Relaxed crystal structures

Mo3Os2C (P4132), relaxed in r2SCAN:
{"group": "P4_132", "cell": {"a": 6.859}, "sites": [["Mo", "12d", 0.125, 0.2063, 0.4563], ["Os", "8c", 0.0711, 0.0711, 0.0711], ["C", "4a", 0.375, 0.375, 0.375]]}

Nb3Re2C (P4132), relaxed in r2SCAN:
{"group": "P4_132", "cell": {"a": 7.101}, "sites": [["Nb", "12d", 0.125, 0.2077, 0.4577], ["Re", "8c", 0.0727, 0.0727, 0.0727], ["C", "4a", 0.375, 0.375, 0.375]]}
